Relaxed structures from a DFT study of an adlayer of CN on N-terminated ε-TaN(10-11)

They can include metastable forms and reference structures, such as a clean host or a free molecule. Learned potentials proposed many of the starting structures, and made any amorphous part.

A slab (C8N56Ta48), relaxed in rev-vdW-DF2 with the first 56 atoms held:
112
Lattice="10.7408 0 0 0 10.4199 0 0 0 25" pbc="T T F"
N 3.712 1.023 6
N 9.083 3.628 6
N 3.712 6.233 6
N 9.083 8.838 6
Ta 5.541 0 6.553
Ta 0.17 2.605 6.553
Ta 5.541 5.21 6.553
Ta 0.17 7.815 6.553
Ta 2.224 0 6.961
N 7.594 0.559 6.961
Ta 7.594 2.605 6.961
N 2.224 3.164 6.961
Ta 2.224 5.21 6.961
N 7.594 5.769 6.961
Ta 7.594 7.815 6.961
N 2.224 8.374 6.961
Ta 9.648 0 7.369
Ta 4.277 2.605 7.369
Ta 9.648 5.21 7.369
Ta 4.277 7.815 7.369
N 0.735 1.023 7.922
N 6.106 3.628 7.922
N 0.735 6.233 7.922
N 6.106 8.838 7.922
N 5.292 1.023 8.447
N 10.662 3.628 8.447
N 5.292 6.233 8.447
N 10.662 8.838 8.447
Ta 7.12 0 9
Ta 1.75 2.605 9
Ta 7.12 5.21 9
Ta 1.75 7.815 9
Ta 3.803 0 9.408
N 9.174 0.559 9.408
Ta 9.174 2.605 9.408
N 3.803 3.164 9.408
Ta 3.803 5.21 9.408
N 9.174 5.769 9.408
Ta 9.174 7.815 9.408
N 3.803 8.374 9.408
Ta 0.486 0 9.816
Ta 5.857 2.605 9.816
Ta 0.486 5.21 9.816
Ta 5.857 7.815 9.816
N 2.315 1.023 10.369
N 7.685 3.628 10.369
N 2.315 6.233 10.369
N 7.685 8.838 10.369
N 6.872 1.023 10.894
N 1.501 3.628 10.894
N 6.872 6.233 10.894
N 1.501 8.838 10.894
Ta 8.7 0 11.447
Ta 3.33 2.605 11.447
Ta 8.7 5.21 11.447
Ta 3.33 7.815 11.447
Ta 5.37 0.003 11.823
Ta 5.378 5.202 11.833
N 5.378 8.377 11.832
N 0.011 0.561 11.857
Ta 0.034 2.595 11.877
N 5.381 3.162 11.863
N 0.016 5.768 11.852
Ta 0.006 7.822 11.879
Ta 2.075 10.413 12.243
Ta 7.435 2.601 12.287
Ta 2.069 5.198 12.264
Ta 7.434 7.827 12.251
N 3.904 1.012 12.805
N 9.305 3.633 12.832
N 3.91 6.222 12.779
N 9.254 8.847 12.843
N 8.415 6.229 13.283
N 3.055 8.814 13.316
N 8.411 1 13.426
N 3.042 3.596 13.433
Ta 10.298 5.242 13.881
Ta 4.941 7.79 13.875
Ta 10.312 10.382 13.919
Ta 4.953 2.555 13.951
N 1.579 0.463 14.189
N 1.561 5.825 14.241
Ta 1.544 7.788 14.23
N 6.908 8.354 14.202
N 6.953 3.168 14.294
Ta 6.901 5.272 14.323
Ta 6.867 10.389 14.322
Ta 1.662 2.469 14.396
Ta 3.626 0.019 14.739
Ta 8.924 2.829 14.733
Ta 3.59 5.421 14.751
Ta 8.866 7.773 14.769
N 5.43 6.238 15.111
N 5.359 0.895 15.157
N 0.198 3.685 15.251
N 0.003 8.726 15.299
N 8.598 4.706 15.609
C 9.824 0.919 15.808
C 4.431 3.493 15.844
C 8.8 5.955 15.757
C 3.393 7.424 15.777
N 3.723 8.603 15.898
C 7.749 9.515 16.201
C 2.643 1.169 16.311
C 0.403 4.286 16.432
N 9.256 1.657 16.557
N 1.811 1.951 16.64
N 3.862 4.213 16.607
C 0.436 8.935 16.555
N 8.246 8.629 16.82
N 0.582 4.902 17.412
N 0.88 9.105 17.625

A slab (C8N56Ta48), relaxed in rev-vdW-DF2 with the first 56 atoms held:
112
Lattice="10.7408 0 0 0 10.4199 0 0 0 25" pbc="T T F"
N 3.712 1.023 6
N 9.083 3.628 6
N 3.712 6.233 6
N 9.083 8.838 6
Ta 5.541 0 6.553
Ta 0.17 2.605 6.553
Ta 5.541 5.21 6.553
Ta 0.17 7.815 6.553
Ta 2.224 0 6.961
N 7.594 0.559 6.961
Ta 7.594 2.605 6.961
N 2.224 3.164 6.961
Ta 2.224 5.21 6.961
N 7.594 5.769 6.961
Ta 7.594 7.815 6.961
N 2.224 8.374 6.961
Ta 9.648 0 7.369
Ta 4.277 2.605 7.369
Ta 9.648 5.21 7.369
Ta 4.277 7.815 7.369
N 0.735 1.023 7.922
N 6.106 3.628 7.922
N 0.735 6.233 7.922
N 6.106 8.838 7.922
N 5.292 1.023 8.447
N 10.662 3.628 8.447
N 5.292 6.233 8.447
N 10.662 8.838 8.447
Ta 7.12 0 9
Ta 1.75 2.605 9
Ta 7.12 5.21 9
Ta 1.75 7.815 9
Ta 3.803 0 9.408
N 9.174 0.559 9.408
Ta 9.174 2.605 9.408
N 3.803 3.164 9.408
Ta 3.803 5.21 9.408
N 9.174 5.769 9.408
Ta 9.174 7.815 9.408
N 3.803 8.374 9.408
Ta 0.486 0 9.816
Ta 5.857 2.605 9.816
Ta 0.486 5.21 9.816
Ta 5.857 7.815 9.816
N 2.315 1.023 10.369
N 7.685 3.628 10.369
N 2.315 6.233 10.369
N 7.685 8.838 10.369
N 6.872 1.023 10.894
N 1.501 3.628 10.894
N 6.872 6.233 10.894
N 1.501 8.838 10.894
Ta 8.7 0 11.447
Ta 3.33 2.605 11.447
Ta 8.7 5.21 11.447
Ta 3.33 7.815 11.447
N 0.014 0.564 11.849
Ta 10.739 2.612 11.849
Ta 5.376 5.205 11.828
N 5.386 8.376 11.845
Ta 5.375 0.01 11.872
N 5.378 3.17 11.853
N 0.013 5.766 11.853
Ta 0.021 7.801 11.851
Ta 2.066 0.02 12.252
Ta 7.44 2.613 12.252
Ta 2.07 5.188 12.285
Ta 7.445 7.808 12.271
N 3.889 1.036 12.832
N 9.257 3.631 12.81
N 3.922 6.228 12.799
N 9.3 8.842 12.815
N 8.431 1.016 13.293
N 3.071 8.823 13.27
N 8.421 6.211 13.417
N 3.015 3.59 13.472
Ta 10.301 0.021 13.9
Ta 4.961 2.584 13.921
Ta 10.325 5.16 13.936
Ta 4.956 7.808 13.892
N 1.556 0.541 14.209
N 6.934 3.132 14.197
Ta 1.623 7.784 14.237
Ta 6.952 0.011 14.281
Ta 6.904 5.181 14.321
N 1.578 5.779 14.263
N 6.945 8.383 14.288
Ta 1.457 2.583 14.406
Ta 8.914 8.044 14.719
Ta 3.554 10.394 14.713
Ta 8.922 2.583 14.802
Ta 3.625 5.445 14.78
N 10.677 3.536 15.138
N 5.474 6.242 15.093
N 5.399 0.924 15.325
N 0.201 8.829 15.266
N 8.658 9.92 15.61
C 3.291 7.395 15.69
C 8.861 0.741 15.8
C 4.521 3.528 15.828
C 9.807 6.123 15.828
N 3.532 8.638 15.8
C 7.708 4.294 16.214
C 2.691 1.276 16.269
C 0.448 9.178 16.537
C 5.678 1.097 16.631
N 1.921 2.109 16.615
N 3.987 4.249 16.612
N 9.257 6.87 16.575
N 8.259 3.432 16.818
N 0.673 9.475 17.646
N 5.957 1.19 17.763

A slab (C8N56Ta48), relaxed in rev-vdW-DF2 with the first 56 atoms held:
112
Lattice="10.7408 0 0 0 10.4199 0 0 0 25" pbc="T T F"
N 3.712 1.023 6
N 9.083 3.628 6
N 3.712 6.233 6
N 9.083 8.838 6
Ta 5.541 0 6.553
Ta 0.17 2.605 6.553
Ta 5.541 5.21 6.553
Ta 0.17 7.815 6.553
Ta 2.224 0 6.961
N 7.594 0.559 6.961
Ta 7.594 2.605 6.961
N 2.224 3.164 6.961
Ta 2.224 5.21 6.961
N 7.594 5.769 6.961
Ta 7.594 7.815 6.961
N 2.224 8.374 6.961
Ta 9.648 0 7.369
Ta 4.277 2.605 7.369
Ta 9.648 5.21 7.369
Ta 4.277 7.815 7.369
N 0.735 1.023 7.922
N 6.106 3.628 7.922
N 0.735 6.233 7.922
N 6.106 8.838 7.922
N 5.292 1.023 8.447
N 10.662 3.628 8.447
N 5.292 6.233 8.447
N 10.662 8.838 8.447
Ta 7.12 0 9
Ta 1.75 2.605 9
Ta 7.12 5.21 9
Ta 1.75 7.815 9
Ta 3.803 0 9.408
N 9.174 0.559 9.408
Ta 9.174 2.605 9.408
N 3.803 3.164 9.408
Ta 3.803 5.21 9.408
N 9.174 5.769 9.408
Ta 9.174 7.815 9.408
N 3.803 8.374 9.408
Ta 0.486 0 9.816
Ta 5.857 2.605 9.816
Ta 0.486 5.21 9.816
Ta 5.857 7.815 9.816
N 2.315 1.023 10.369
N 7.685 3.628 10.369
N 2.315 6.233 10.369
N 7.685 8.838 10.369
N 6.872 1.023 10.894
N 1.501 3.628 10.894
N 6.872 6.233 10.894
N 1.501 8.838 10.894
Ta 8.7 0 11.447
Ta 3.33 2.605 11.447
Ta 8.7 5.21 11.447
Ta 3.33 7.815 11.447
Ta 5.375 0.003 11.835
Ta 5.375 5.201 11.824
N 5.385 8.374 11.84
N 0.014 0.562 11.855
Ta 0.015 2.613 11.893
N 5.375 3.165 11.851
N 0.012 5.764 11.857
Ta 0.024 7.803 11.863
Ta 2.067 0.004 12.241
Ta 7.438 2.612 12.258
Ta 2.068 5.19 12.275
Ta 7.437 7.815 12.269
N 3.899 1.014 12.8
N 3.915 6.223 12.787
N 9.294 8.847 12.822
N 9.266 3.635 12.85
N 8.419 1.02 13.289
N 3.077 8.822 13.302
N 3.024 3.594 13.444
N 8.399 6.209 13.411
Ta 10.293 0.023 13.899
Ta 4.938 2.554 13.945
Ta 10.301 5.188 13.923
Ta 4.958 7.796 13.874
N 1.569 0.514 14.179
N 6.93 3.125 14.2
Ta 1.609 7.765 14.215
Ta 6.89 0.055 14.332
Ta 6.887 5.174 14.327
N 1.567 5.786 14.261
N 6.929 8.392 14.29
Ta 1.585 2.504 14.412
Ta 3.611 0.02 14.727
Ta 8.89 8.044 14.714
Ta 8.897 2.573 14.788
Ta 3.61 5.421 14.766
N 5.444 6.223 15.103
N 5.357 0.911 15.152
N 0.007 3.596 15.348
N 0.191 8.81 15.256
N 8.637 9.918 15.589
C 8.851 0.742 15.768
C 4.439 3.488 15.841
C 9.713 6.131 15.804
C 3.374 7.418 15.773
N 3.665 8.613 15.891
C 7.689 4.261 16.216
C 2.641 1.176 16.304
C 0.438 9.107 16.54
N 1.778 1.928 16.619
C 0.265 4.063 16.587
N 3.855 4.2 16.601
N 9.153 6.877 16.55
N 8.213 3.385 16.826
N 0.519 4.54 17.625
N 0.664 9.351 17.663

A slab (C10N58Ta48), relaxed in rev-vdW-DF2 with the first 56 atoms held:
116
Lattice="10.7408 0 0 0 10.4199 0 0 0 25" pbc="T T F"
N 3.712 1.023 6
N 9.083 3.628 6
N 3.712 6.233 6
N 9.083 8.838 6
Ta 5.541 0 6.553
Ta 0.17 2.605 6.553
Ta 5.541 5.21 6.553
Ta 0.17 7.815 6.553
Ta 2.224 0 6.961
N 7.594 0.559 6.961
Ta 7.594 2.605 6.961
N 2.224 3.164 6.961
Ta 2.224 5.21 6.961
N 7.594 5.769 6.961
Ta 7.594 7.815 6.961
N 2.224 8.374 6.961
Ta 9.648 0 7.369
Ta 4.277 2.605 7.369
Ta 9.648 5.21 7.369
Ta 4.277 7.815 7.369
N 0.735 1.023 7.922
N 6.106 3.628 7.922
N 0.735 6.233 7.922
N 6.106 8.838 7.922
N 5.292 1.023 8.447
N 10.662 3.628 8.447
N 5.292 6.233 8.447
N 10.662 8.838 8.447
Ta 7.12 0 9
Ta 1.75 2.605 9
Ta 7.12 5.21 9
Ta 1.75 7.815 9
Ta 3.803 0 9.408
N 9.174 0.559 9.408
Ta 9.174 2.605 9.408
N 3.803 3.164 9.408
Ta 3.803 5.21 9.408
N 9.174 5.769 9.408
Ta 9.174 7.815 9.408
N 3.803 8.374 9.408
Ta 0.486 0 9.816
Ta 5.857 2.605 9.816
Ta 0.486 5.21 9.816
Ta 5.857 7.815 9.816
N 2.315 1.023 10.369
N 7.685 3.628 10.369
N 2.315 6.233 10.369
N 7.685 8.838 10.369
N 6.872 1.023 10.894
N 1.501 3.628 10.894
N 6.872 6.233 10.894
N 1.501 8.838 10.894
Ta 8.7 0 11.447
Ta 3.33 2.605 11.447
Ta 8.7 5.21 11.447
Ta 3.33 7.815 11.447
N 0.015 0.565 11.845
N 5.377 3.164 11.848
N 0.011 5.777 11.85
Ta 0.001 2.615 11.868
Ta 5.377 5.213 11.858
Ta 0.027 7.812 11.878
N 5.384 8.376 11.854
Ta 5.385 10.414 11.862
Ta 7.428 2.625 12.25
Ta 2.069 5.214 12.241
Ta 7.448 7.804 12.28
Ta 2.07 10.416 12.276
N 3.92 1.021 12.846
N 9.253 3.631 12.837
N 3.895 6.228 12.82
N 9.302 8.847 12.847
N 8.422 1.026 13.268
N 3.052 3.612 13.269
N 8.414 6.204 13.364
N 3.029 8.797 13.379
Ta 10.285 0.059 13.896
Ta 4.915 2.632 13.917
Ta 10.295 5.199 13.911
Ta 4.926 7.796 13.909
N 1.527 0.604 14.25
N 6.918 3.157 14.199
N 1.569 5.698 14.186
Ta 1.56 2.639 14.281
Ta 6.962 5.169 14.309
N 6.928 8.342 14.287
Ta 6.981 10.41 14.274
Ta 1.665 7.706 14.379
Ta 3.566 5.204 14.726
Ta 3.464 0.36 14.807
Ta 8.872 2.616 14.769
Ta 8.893 8.159 14.802
N 5.594 1.031 15.304
N 10.733 3.564 15.313
N 5.406 6.165 15.323
N 0.251 8.916 15.261
C 3.314 2.217 15.631
C 8.681 10.012 15.636
N 8.855 0.852 15.78
N 3.532 3.468 15.787
C 9.793 6.161 15.795
C 4.386 8.751 15.777
C 7.722 4.315 16.218
C 2.646 6.395 16.314
C 0.496 9.555 16.412
N 3.818 9.476 16.53
C 5.771 1.38 16.587
C 0.386 3.79 16.583
C 5.666 6.532 16.594
N 9.213 6.874 16.555
N 1.812 7.169 16.645
N 8.288 3.443 16.795
N 0.721 10.231 17.343
N 5.905 1.679 17.71
N 0.806 3.969 17.661
N 5.934 6.877 17.68

A slab (C10N58Ta48), relaxed in rev-vdW-DF2 with the first 56 atoms held:
116
Lattice="10.7408 0 0 0 10.4199 0 0 0 25" pbc="T T F"
N 3.712 1.023 6
N 9.083 3.628 6
N 3.712 6.233 6
N 9.083 8.838 6
Ta 5.541 0 6.553
Ta 0.17 2.605 6.553
Ta 5.541 5.21 6.553
Ta 0.17 7.815 6.553
Ta 2.224 0 6.961
N 7.594 0.559 6.961
Ta 7.594 2.605 6.961
N 2.224 3.164 6.961
Ta 2.224 5.21 6.961
N 7.594 5.769 6.961
Ta 7.594 7.815 6.961
N 2.224 8.374 6.961
Ta 9.648 0 7.369
Ta 4.277 2.605 7.369
Ta 9.648 5.21 7.369
Ta 4.277 7.815 7.369
N 0.735 1.023 7.922
N 6.106 3.628 7.922
N 0.735 6.233 7.922
N 6.106 8.838 7.922
N 5.292 1.023 8.447
N 10.662 3.628 8.447
N 5.292 6.233 8.447
N 10.662 8.838 8.447
Ta 7.12 0 9
Ta 1.75 2.605 9
Ta 7.12 5.21 9
Ta 1.75 7.815 9
Ta 3.803 0 9.408
N 9.174 0.559 9.408
Ta 9.174 2.605 9.408
N 3.803 3.164 9.408
Ta 3.803 5.21 9.408
N 9.174 5.769 9.408
Ta 9.174 7.815 9.408
N 3.803 8.374 9.408
Ta 0.486 0 9.816
Ta 5.857 2.605 9.816
Ta 0.486 5.21 9.816
Ta 5.857 7.815 9.816
N 2.315 1.023 10.369
N 7.685 3.628 10.369
N 2.315 6.233 10.369
N 7.685 8.838 10.369
N 6.872 1.023 10.894
N 1.501 3.628 10.894
N 6.872 6.233 10.894
N 1.501 8.838 10.894
Ta 8.7 0 11.447
Ta 3.33 2.605 11.447
Ta 8.7 5.21 11.447
Ta 3.33 7.815 11.447
N 0.009 0.56 11.847
N 5.383 3.172 11.85
N 5.387 8.381 11.849
Ta 5.369 0.013 11.872
Ta 0.005 2.61 11.86
Ta 5.398 5.208 11.879
N 0.013 5.766 11.857
Ta 0.018 7.805 11.855
Ta 2.061 0.019 12.246
Ta 7.44 2.606 12.249
Ta 2.078 5.199 12.283
Ta 7.437 7.814 12.272
N 3.877 1.026 12.834
N 9.263 3.628 12.818
N 3.934 6.245 12.849
N 9.291 8.836 12.814
N 8.428 0.998 13.275
N 3.056 8.836 13.268
N 3.04 3.596 13.366
N 8.406 6.204 13.415
Ta 10.288 0.01 13.895
Ta 4.922 2.588 13.91
Ta 10.304 5.177 13.921
Ta 4.927 7.874 13.904
N 1.541 0.541 14.193
N 6.926 3.09 14.186
Ta 6.938 0.048 14.297
Ta 1.585 2.553 14.31
N 1.559 5.738 14.289
Ta 1.616 7.807 14.277
N 6.93 8.417 14.262
Ta 7.021 5.09 14.383
Ta 8.934 2.565 14.744
Ta 8.886 8.057 14.732
Ta 3.502 0.002 14.762
Ta 3.525 5.552 14.8
N 5.358 0.96 15.318
N 0.041 3.552 15.329
N 5.619 6.306 15.267
N 0.172 8.841 15.28
C 3.306 7.4 15.642
N 8.623 9.941 15.618
C 8.821 0.77 15.786
C 4.416 3.55 15.794
C 9.778 6.122 15.797
N 3.456 8.662 15.784
C 2.344 1.697 16.215
C 8.009 3.773 16.315
C 5.866 6.948 16.416
N 9.242 6.877 16.546
C 5.734 1.176 16.596
C 0.309 3.91 16.601
N 3.844 4.265 16.556
N 7.19 4.566 16.643
C 0.351 9.197 16.563
N 2.911 0.826 16.792
N 6.088 7.627 17.346
N 6.137 1.336 17.683
N 0.577 4.252 17.688
N 0.487 9.5 17.685

A slab (C10N58Ta48), relaxed in rev-vdW-DF2 with the first 56 atoms held:
116
Lattice="10.7408 0 0 0 10.4199 0 0 0 25" pbc="T T F"
N 3.712 1.023 6
N 9.083 3.628 6
N 3.712 6.233 6
N 9.083 8.838 6
Ta 5.541 0 6.553
Ta 0.17 2.605 6.553
Ta 5.541 5.21 6.553
Ta 0.17 7.815 6.553
Ta 2.224 0 6.961
N 7.594 0.559 6.961
Ta 7.594 2.605 6.961
N 2.224 3.164 6.961
Ta 2.224 5.21 6.961
N 7.594 5.769 6.961
Ta 7.594 7.815 6.961
N 2.224 8.374 6.961
Ta 9.648 0 7.369
Ta 4.277 2.605 7.369
Ta 9.648 5.21 7.369
Ta 4.277 7.815 7.369
N 0.735 1.023 7.922
N 6.106 3.628 7.922
N 0.735 6.233 7.922
N 6.106 8.838 7.922
N 5.292 1.023 8.447
N 10.662 3.628 8.447
N 5.292 6.233 8.447
N 10.662 8.838 8.447
Ta 7.12 0 9
Ta 1.75 2.605 9
Ta 7.12 5.21 9
Ta 1.75 7.815 9
Ta 3.803 0 9.408
N 9.174 0.559 9.408
Ta 9.174 2.605 9.408
N 3.803 3.164 9.408
Ta 3.803 5.21 9.408
N 9.174 5.769 9.408
Ta 9.174 7.815 9.408
N 3.803 8.374 9.408
Ta 0.486 0 9.816
Ta 5.857 2.605 9.816
Ta 0.486 5.21 9.816
Ta 5.857 7.815 9.816
N 2.315 1.023 10.369
N 7.685 3.628 10.369
N 2.315 6.233 10.369
N 7.685 8.838 10.369
N 6.872 1.023 10.894
N 1.501 3.628 10.894
N 6.872 6.233 10.894
N 1.501 8.838 10.894
Ta 8.7 0 11.447
Ta 3.33 2.605 11.447
Ta 8.7 5.21 11.447
Ta 3.33 7.815 11.447
N 0.016 0.561 11.846
N 5.382 3.17 11.846
Ta 0.003 2.615 11.864
Ta 5.383 5.219 11.878
N 0.011 5.779 11.854
Ta 0.025 7.813 11.88
N 5.384 8.374 11.855
Ta 5.387 10.413 11.854
Ta 7.432 2.623 12.239
Ta 2.067 -0.001 12.27
Ta 2.07 5.213 12.25
Ta 7.444 7.799 12.289
N 3.92 1.028 12.812
N 9.255 3.632 12.813
N 3.893 6.238 12.823
N 9.299 8.843 12.852
N 8.43 1.013 13.254
N 3.062 3.608 13.275
N 8.385 6.185 13.397
N 3.03 8.814 13.409
Ta 10.301 0.049 13.898
Ta 4.924 2.622 13.892
Ta 10.292 5.189 13.913
Ta 4.923 7.798 13.916
N 6.92 3.143 14.178
N 1.555 5.701 14.183
Ta 6.982 0.006 14.27
N 1.557 0.599 14.26
Ta 1.574 2.651 14.292
N 6.919 8.362 14.286
Ta 6.955 5.136 14.395
Ta 1.646 7.699 14.385
Ta 3.511 0.258 14.73
Ta 8.914 2.6 14.714
Ta 3.562 5.181 14.748
Ta 8.879 8.166 14.811
N 5.54 1.037 15.278
N 0.01 3.557 15.327
N 5.383 6.205 15.34
N 0.24 8.911 15.271
N 3.25 2.135 15.626
C 8.672 10.027 15.644
N 8.829 0.871 15.78
C 3.444 3.383 15.792
C 9.786 6.154 15.789
C 4.376 8.747 15.791
C 8.023 3.821 16.295
C 2.622 6.379 16.316
C 0.481 9.556 16.419
N 9.197 6.868 16.538
N 3.836 9.504 16.538
C 5.761 1.379 16.558
C 0.309 3.795 16.62
N 7.178 4.592 16.607
C 5.575 6.647 16.602
N 1.805 7.171 16.648
N 0.695 10.239 17.347
N 5.966 1.663 17.674
N 0.62 3.974 17.734
N 5.759 7.091 17.668

A slab (C12N60Ta48), relaxed in rev-vdW-DF2 with the first 56 atoms held:
120
Lattice="10.7408 0 0 0 10.4199 0 0 0 25" pbc="T T F"
N 3.712 1.023 6
N 9.083 3.628 6
N 3.712 6.233 6
N 9.083 8.838 6
Ta 5.541 0 6.553
Ta 0.17 2.605 6.553
Ta 5.541 5.21 6.553
Ta 0.17 7.815 6.553
Ta 2.224 0 6.961
N 7.594 0.559 6.961
Ta 7.594 2.605 6.961
N 2.224 3.164 6.961
Ta 2.224 5.21 6.961
N 7.594 5.769 6.961
Ta 7.594 7.815 6.961
N 2.224 8.374 6.961
Ta 9.648 0 7.369
Ta 4.277 2.605 7.369
Ta 9.648 5.21 7.369
Ta 4.277 7.815 7.369
N 0.735 1.023 7.922
N 6.106 3.628 7.922
N 0.735 6.233 7.922
N 6.106 8.838 7.922
N 5.292 1.023 8.447
N 10.662 3.628 8.447
N 5.292 6.233 8.447
N 10.662 8.838 8.447
Ta 7.12 0 9
Ta 1.75 2.605 9
Ta 7.12 5.21 9
Ta 1.75 7.815 9
Ta 3.803 0 9.408
N 9.174 0.559 9.408
Ta 9.174 2.605 9.408
N 3.803 3.164 9.408
Ta 3.803 5.21 9.408
N 9.174 5.769 9.408
Ta 9.174 7.815 9.408
N 3.803 8.374 9.408
Ta 0.486 0 9.816
Ta 5.857 2.605 9.816
Ta 0.486 5.21 9.816
Ta 5.857 7.815 9.816
N 2.315 1.023 10.369
N 7.685 3.628 10.369
N 2.315 6.233 10.369
N 7.685 8.838 10.369
N 6.872 1.023 10.894
N 1.501 3.628 10.894
N 6.872 6.233 10.894
N 1.501 8.838 10.894
Ta 8.7 0 11.447
Ta 3.33 2.605 11.447
Ta 8.7 5.21 11.447
Ta 3.33 7.815 11.447
Ta 5.385 0.008 11.878
N 0.014 0.57 11.855
Ta 0.014 2.614 11.878
N 5.384 3.175 11.855
Ta 5.385 5.218 11.878
N 0.014 5.78 11.855
Ta 0.014 7.823 11.878
N 5.384 8.385 11.855
Ta 2.072 0.006 12.239
Ta 7.443 2.611 12.239
Ta 2.072 5.216 12.239
Ta 7.443 7.821 12.239
N 3.906 1.016 12.851
N 9.276 3.621 12.851
N 3.906 6.226 12.851
N 9.276 8.831 12.851
N 8.42 1.017 13.318
N 3.05 3.622 13.318
N 8.42 6.227 13.318
N 3.05 8.832 13.318
Ta 10.315 0.004 13.915
Ta 4.945 2.609 13.915
Ta 10.315 5.214 13.915
Ta 4.945 7.819 13.915
N 1.571 0.547 14.17
N 6.941 3.151 14.17
N 1.571 5.756 14.17
N 6.941 8.361 14.171
Ta 1.592 2.57 14.444
Ta 6.963 5.174 14.444
Ta 1.592 7.779 14.444
Ta 6.963 10.384 14.444
Ta 3.512 0.017 14.734
Ta 8.882 2.622 14.734
Ta 3.512 5.227 14.734
Ta 8.882 7.832 14.734
N 5.353 1.007 15.346
N 10.723 3.613 15.345
N 5.353 6.217 15.345
N 10.724 8.823 15.345
C 8.664 0.488 15.579
C 3.294 3.093 15.579
C 8.664 5.699 15.579
C 3.294 8.303 15.579
N 9.797 0.973 15.793
N 4.426 3.578 15.793
N 9.797 6.184 15.793
N 4.426 8.788 15.793
C 2.009 1.409 16.411
C 7.379 4.014 16.411
C 2.009 6.619 16.412
C 7.38 9.225 16.411
C 5.502 1.241 16.668
C 0.132 3.846 16.668
C 5.502 6.451 16.668
C 0.132 9.056 16.668
N 2.709 0.518 16.758
N 8.079 3.123 16.759
N 2.709 5.728 16.758
N 8.079 8.334 16.759
N 5.635 1.42 17.814
N 0.265 4.026 17.814
N 5.635 6.63 17.814
N 0.265 9.236 17.814

A slab (C12N60Ta48), relaxed in rev-vdW-DF2 with the first 56 atoms held:
120
Lattice="10.7408 0 0 0 10.4199 0 0 0 25" pbc="T T F"
N 3.712 1.023 6
N 9.083 3.628 6
N 3.712 6.233 6
N 9.083 8.838 6
Ta 5.541 0 6.553
Ta 0.17 2.605 6.553
Ta 5.541 5.21 6.553
Ta 0.17 7.815 6.553
Ta 2.224 0 6.961
N 7.594 0.559 6.961
Ta 7.594 2.605 6.961
N 2.224 3.164 6.961
Ta 2.224 5.21 6.961
N 7.594 5.769 6.961
Ta 7.594 7.815 6.961
N 2.224 8.374 6.961
Ta 9.648 0 7.369
Ta 4.277 2.605 7.369
Ta 9.648 5.21 7.369
Ta 4.277 7.815 7.369
N 0.735 1.023 7.922
N 6.106 3.628 7.922
N 0.735 6.233 7.922
N 6.106 8.838 7.922
N 5.292 1.023 8.447
N 10.662 3.628 8.447
N 5.292 6.233 8.447
N 10.662 8.838 8.447
Ta 7.12 0 9
Ta 1.75 2.605 9
Ta 7.12 5.21 9
Ta 1.75 7.815 9
Ta 3.803 0 9.408
N 9.174 0.559 9.408
Ta 9.174 2.605 9.408
N 3.803 3.164 9.408
Ta 3.803 5.21 9.408
N 9.174 5.769 9.408
Ta 9.174 7.815 9.408
N 3.803 8.374 9.408
Ta 0.486 0 9.816
Ta 5.857 2.605 9.816
Ta 0.486 5.21 9.816
Ta 5.857 7.815 9.816
N 2.315 1.023 10.369
N 7.685 3.628 10.369
N 2.315 6.233 10.369
N 7.685 8.838 10.369
N 6.872 1.023 10.894
N 1.501 3.628 10.894
N 6.872 6.233 10.894
N 1.501 8.838 10.894
Ta 8.7 0 11.447
Ta 3.33 2.605 11.447
Ta 8.7 5.21 11.447
Ta 3.33 7.815 11.447
Ta 5.38 0.007 11.864
N 0.014 0.573 11.853
Ta 0.011 2.615 11.876
N 5.384 3.176 11.853
Ta 5.383 5.22 11.877
N 0.012 5.778 11.857
Ta 0.016 7.822 11.873
N 5.383 8.382 11.856
Ta 2.07 0.009 12.239
Ta 7.443 2.612 12.239
Ta 2.07 5.215 12.241
Ta 7.442 7.819 12.257
N 3.901 1.016 12.843
N 9.278 8.84 12.839
N 9.275 3.617 12.858
N 3.907 6.226 12.854
N 8.425 1.022 13.302
N 3.047 3.622 13.316
N 8.417 6.224 13.32
N 3.053 8.833 13.319
Ta 10.307 0.002 13.919
Ta 4.939 2.609 13.909
Ta 10.304 5.207 13.922
Ta 4.949 7.818 13.922
N 1.569 0.554 14.17
N 6.94 3.142 14.165
N 1.568 5.746 14.172
N 6.941 8.398 14.216
Ta 6.94 10.405 14.319
Ta 1.59 2.571 14.445
Ta 6.97 5.166 14.449
Ta 1.604 7.771 14.444
Ta 3.511 0.017 14.731
Ta 8.873 2.584 14.749
Ta 3.513 5.221 14.734
Ta 8.906 7.859 14.742
N 5.362 0.994 15.307
N 5.358 6.213 15.344
N 0.014 8.825 15.34
N 10.71 3.592 15.352
C 8.583 0.371 15.614
C 3.296 3.085 15.577
C 8.662 5.709 15.592
C 3.305 8.306 15.586
N 9.71 0.914 15.778
N 4.43 3.568 15.79
N 9.795 6.184 15.806
N 4.436 8.793 15.797
C 2.011 1.415 16.415
C 7.382 4.003 16.402
C 2.015 6.612 16.406
C 5.547 1.192 16.631
N 2.727 0.531 16.749
C 0.123 3.83 16.674
C 5.484 6.409 16.677
C 8.138 8.43 16.685
C 0.203 9.065 16.658
N 8.069 3.107 16.759
N 2.705 5.715 16.756
N 7.609 8.874 17.631
N 5.691 1.351 17.779
N 0.261 4.015 17.819
N 5.583 6.524 17.834
N 0.397 9.235 17.797
